Relaxed crystal structures

CsTbHgSe3 (Cmcm), relaxed in r2SCAN+rVV10:
{"group": "Cmcm", "cell": {"a": 4.241, "b": 15.84, "c": 11.041}, "sites": [["Cs", "4c", 0, 0.2561, 0.25], ["Tb", "4a", 0, 0, 0], ["Hg", "4c", 0, 0.5482, 0.25], ["Se", "4c", 0, 0.9396, 0.25], ["Se", "8f", 0, 0.3774, 0.5407]]}

Li2HgSnSe4 (Pmn21), relaxed in r2SCAN+rVV10:
{"group": "Pmn2_1", "cell": {"a": 8.346, "b": 7.233, "c": 6.866}, "sites": [["Li", "4b", 0.2518, 0.3287, 0], ["Hg", "2a", 0, 0.8455, -0.0016], ["Sn", "2a", 0, 0.1686, 0.4984], ["Se", "4b", 0.2425, 0.3413, 0.3689], ["Se", "2a", 0, 0.8353, 0.3877], ["Se", "2a", 0, 0.1905, 0.8674]]}

Ag2HgSiSe4 (Pmn21), relaxed in r2SCAN+rVV10:
{"group": "Pmn2_1", "cell": {"a": 8.022, "b": 7.289, "c": 6.923}, "sites": [["Ag", "4b", 0.2612, 0.3161, 0], ["Hg", "2a", 0, 0.8625, -0.0339], ["Si", "2a", 0, 0.1774, 0.4747], ["Se", "4b", 0.2288, 0.3387, 0.3716], ["Se", "2a", 0, 0.8872, 0.3565], ["Se", "2a", 0, 0.1894, 0.8045]]}

Na2HgSiSe4 (I-4), relaxed in r2SCAN+rVV10:
{"group": "I-4", "cell": {"a": 6.689, "c": 9.77}, "sites": [["Na", "2a", 0, 0, 0], ["Si", "2b", 0, 0, 0.5], ["Na", "2c", 0, 0.5, 0.25], ["Hg", "2d", 0, 0.5, 0.75], ["Se", "8g", 0.3014, 0.2849, 0.1183]]}

Li2HgGeSe4 (Pna21), relaxed in r2SCAN+rVV10:
{"group": "Pna2_1", "cell": {"a": 14.2, "b": 8.247, "c": 6.727}, "sites": [["Li", "4a", 0.1618, 0.0063, 0], ["Li", "4a", 0.4243, 0.749, -0.0123], ["Hg", "4a", 0.1583, 0.4923, 0.0057], ["Ge", "4a", 0.4115, 0.2499, -0.0027], ["Se", "4a", 0.1626, 0.9858, 0.3752], ["Se", "4a", 0.1667, 0.5102, 0.3991], ["Se", "4a", 0.4344, 0.7384, 0.3669], ["Se", "4a", 0.4118, 0.2611, 0.3476]]}

LiHg2GaSe4 (Pna21), relaxed in r2SCAN:
{"group": "Pna2_1", "cell": {"a": 14.59, "b": 8.326, "c": 6.902}, "sites": [["Hg", "4a", 0.162, 0.0048, 0], ["Hg", "4a", 0.4253, 0.7556, -0.006], ["Li", "4a", 0.1665, 0.4991, -0.0016], ["Ga", "4a", 0.4145, 0.253, -0.0074], ["Se", "4a", 0.167, 0.9891, 0.3863], ["Se", "4a", 0.164, 0.5194, 0.3656], ["Se", "4a", 0.4292, 0.7641, 0.3828], ["Se", "4a", 0.4071, 0.2397, 0.3425]]}
